Relaxed surfaces of Nb5Ru3 (Im-3m)

Miller indices refer to the conventional cell with roughly a = 6.4 Å. A slab's termination, or an adsorbate's site, needn't be the most stable one. Unless it was free, the lattice is the bulk crystal's, which may come from another functional.

A (110) slab (15 Nb and 9 Ru atoms), relaxed in r2SCAN with the first 8 atoms held:
24
Lattice="5.5221 0 0 -1.8407 5.2063 0 0 0 26.052" pbc="T T F"
Nb 0.92 1.302 11.899
Ru 3.681 1.302 11.899
Ru 0 3.905 11.899
Nb 2.761 3.905 11.899
Nb 0 0 14.153
Nb 2.761 0 14.153
Nb -0.92 2.603 14.153
Ru 1.841 2.603 14.153
Nb 0.93 1.315 7.351
Nb 2.752 3.891 7.351
Ru 3.658 1.318 7.579
Ru 0.024 3.888 7.579
Ru 0 0 9.642
Nb 2.761 0 9.611
Nb -0.92 2.603 9.611
Nb 1.841 2.603 9.657
Nb 0.925 1.308 16.436
Ru 3.668 1.311 16.417
Ru 0.014 3.895 16.417
Nb 2.757 3.899 16.436
Ru 0 0 18.433
Nb 1.841 2.603 18.632
Nb 2.761 0 18.663
Nb -0.92 2.603 18.663

A (211) slab (20 Nb and 12 Ru atoms), relaxed in r2SCAN with the first 16 atoms held:
32
Lattice="5.5221 0 0 0 9.0176 0 0 0 23.891" pbc="T T F"
Ru 1.841 2.254 9.993
Nb 4.602 2.254 9.993
Ru 1.841 6.763 9.993
Nb 4.602 6.763 9.993
Ru 0 0 11.295
Nb 2.761 0 11.295
Nb 0 4.509 11.295
Nb 2.761 4.509 11.295
Nb 0.92 2.254 12.596
Ru 3.681 2.254 12.596
Nb 0.92 6.763 12.596
Ru 3.681 6.763 12.596
Nb 1.841 0 13.898
Nb 4.602 0 13.898
Ru 1.841 4.509 13.898
Nb 4.602 4.509 13.898
Nb 2.664 2.345 7.52
Nb 2.664 6.673 7.52
Ru 5.517 2.267 7.691
Ru 5.517 6.75 7.691
Nb 0.917 0 8.587
Nb 3.6 0 8.648
Nb 0.77 4.509 8.616
Ru 3.5 4.509 8.781
Ru 0.142 2.233 15.173
Ru 0.142 6.784 15.173
Nb 2.823 2.229 15.263
Nb 2.823 6.788 15.263
Ru 3.695 0 16.224
Nb 1.039 4.509 16.298
Nb 0.945 0 16.378
Nb 3.736 4.509 16.385

A (321) slab (35 Nb and 21 Ru atoms), relaxed in r2SCAN with the first 24 atoms held:
56
Lattice="5.5221 0 0 -1.8407 13.7746 0 0 0 25.8571" pbc="T T F"
Nb 0.92 3.444 10.798
Ru 3.681 3.444 10.798
Ru 0 10.331 10.798
Nb 2.761 10.331 10.798
Ru 1.841 0.984 11.65
Nb 4.602 0.984 11.65
Nb 0.92 7.871 11.65
Nb 3.681 7.871 11.65
Ru 1.841 5.411 12.502
Nb 4.602 5.411 12.502
Nb 0.92 12.299 12.502
Ru 3.681 12.299 12.502
Nb 0 2.952 13.355
Nb 2.761 2.952 13.355
Nb -0.92 9.839 13.355
Ru 1.841 9.839 13.355
Nb 0.92 0.492 14.207
Ru 3.681 0.492 14.207
Ru 0 7.379 14.207
Nb 2.761 7.379 14.207
Nb 0.92 4.919 15.059
Ru 3.681 4.919 15.059
Nb 0 11.807 15.059
Nb 2.761 11.807 15.059
Nb 2.721 13.256 7.535
Nb 0.872 6.417 7.562
Ru 3.81 6.294 7.712
Ru 0.044 13.181 7.68
Nb 0.899 10.795 8.223
Nb 1.758 3.945 8.28
Nb 4.577 3.882 8.26
Ru 3.573 10.875 8.433
Nb 2.727 1.469 9.014
Nb -1.035 8.423 8.951
Ru -0.108 1.438 9.129
Ru 1.726 8.349 9.167
Nb 2.779 5.904 9.942
Nb -0.929 12.788 9.944
Ru 0.026 5.9 9.97
Nb 1.829 12.788 9.99
Ru 1.897 2.439 15.886
Nb 4.58 2.45 15.929
Ru 3.672 9.326 15.877
Nb 0.907 9.354 15.912
Ru -1.749 13.768 16.715
Nb 1.885 6.879 16.806
Nb 0.974 13.741 16.844
Nb -0.915 6.854 16.894
Ru 0.039 4.352 17.379
Ru 1.937 11.272 17.415
Nb 2.796 4.424 17.641
Nb -0.858 11.421 17.633
Ru -0.087 8.978 18.135
Nb 1.005 1.964 18.256
Nb 2.83 8.982 18.337
Nb 3.641 2.04 18.38

A (111) slab (30 Nb and 18 Ru atoms), relaxed in r2SCAN with the first 16 atoms held:
48
Lattice="9.0176 0 0 4.5088 7.8095 0 0 0 24.9039" pbc="T T F"
Nb 4.509 2.603 11.071
Nb 9.018 2.603 11.071
Nb 6.763 6.508 11.071
Nb 11.272 6.508 11.071
Nb 0 0 11.992
Ru 4.509 0 11.992
Ru 2.254 3.905 11.992
Ru 6.763 3.905 11.992
Nb 2.254 1.302 12.912
Nb 6.763 1.302 12.912
Nb 4.509 5.206 12.912
Nb 9.018 5.206 12.912
Nb 4.509 2.603 13.832
Ru 9.018 2.603 13.832
Ru 6.763 6.508 13.832
Ru 11.272 6.508 13.832
Nb 9.018 5.206 7.598
Nb 2.124 1.226 7.664
Nb 6.894 1.226 7.664
Nb 4.509 5.357 7.664
Nb 4.509 2.603 8.311
Ru 9.018 2.652 8.465
Ru 6.805 6.484 8.465
Ru 11.23 6.484 8.465
Nb 0 0 9.098
Nb 4.509 0.017 9.132
Nb 2.269 3.896 9.132
Nb 6.748 3.896 9.132
Ru 2.273 1.312 10.174
Ru 6.745 1.312 10.174
Ru 4.509 5.185 10.174
Nb 9.018 5.206 10.191
Nb 0 0 14.751
Nb 4.509 0.015 14.783
Nb 2.267 3.897 14.783
Nb 6.75 3.897 14.783
Ru 2.222 1.283 15.636
Ru 6.795 1.283 15.636
Ru 4.509 5.243 15.636
Nb 9.018 5.206 15.706
Nb 4.509 2.603 16.541
Nb 9.018 2.604 16.573
Nb 6.764 6.507 16.573
Nb 11.271 6.507 16.573
Ru 4.509 0.004 17.183
Ru 2.258 3.903 17.183
Ru 6.76 3.903 17.183
Nb 0 0 17.343
